Ca4FePtO8 (Cmmm)

This crystal was modelled from Sr4FePtO8 (Cmmm; itself a constructed crystal) by replacing Sr by Ca.

How was it computed?
Structure relaxed by r2SCAN in the program VASP. Relaxed separately: PBEsol (VASP) and the machine-learned potential CHGNet 0.3.0.

Computing times, on virtual CPUs of a shared Intel Xeon server
Method | k-points | One run
r2SCAN (VASP) | 7×7×6 | 4.1 min on 16 CPUs
PBEsol (VASP) | 7×7×6 | 4.2 min on 8 CPUs
r2SCAN-L (VASP) | 7×7×6 | 9 min on 8 CPUs
HSE06 (VASP) | 4×4×3 | 52 min on 16 CPUs
CHGNet 0.3.0 | n/a | under 1 s on 1 CPU
One run is the wall time to compute the 14-atom cell from scratch, at fixed geometry with those k-points, plus any analysis of its bands, orbitals and charges, which differs between methods.

A machine-learned potential finds that this structure, once disturbed, distorts and gains at least 55 meV per atom. r2SCAN tends to overstate a metal's moments. r2SCAN often misses the gap of magnetic compounds like this one. The density of states is a broadened average over interpolated bands, and can be 20% or more from the value at the Fermi level itself. The spins were started parallel, and another order may lie lower.

Where are the atoms?
data_Ca4FePtO8
_symmetry_space_group_name_H-M 'Cmmm'
_symmetry_Int_Tables_number 65
_cell_length_a 5.425
_cell_length_b 11.803
_cell_length_c 5.43
_cell_angle_alpha 90
_cell_angle_beta 90
_cell_angle_gamma 90
loop_
_atom_site_label
_atom_site_fract_x
_atom_site_fract_y
_atom_site_fract_z
O1 0 0.1621 0
O2 0 0.329 0.5
O3 0.2452 0 0.2437
Fe1 0 0 0
Ca1 0 0.3555 0
Ca2 0 0.1425 0.5
Pt1 0 0.5 0.5

What does the calculation predict?
Property | Method and value
Formation energy (eV/atom) | r2SCAN gives −2.319, PBEsol gives −2.159
Spin moment per atom (μB) | r2SCAN gives 0.29, PBEsol gives 0.28
Volume per atom (Å³) | r2SCAN gives 12.42, PBEsol gives 12.18, CHGNet 0.3.0 gives 12.92
Density of states within 0.4 eV of E_F (states/eV per atom) | r2SCAN gives 0.23, PBEsol gives 0.28

It has no band gap in r2SCAN, and the states at the Fermi level are mainly O p and Pt d. PBEsol+DMFT in the program w2dynamics has no result, as its Monte Carlo chains stayed in different states.

What is known of its stability?
At 0 K, CHGNet 0.3.0 finds it unstable, with imaginary vibration at the zone centre (down to 196i cm⁻¹).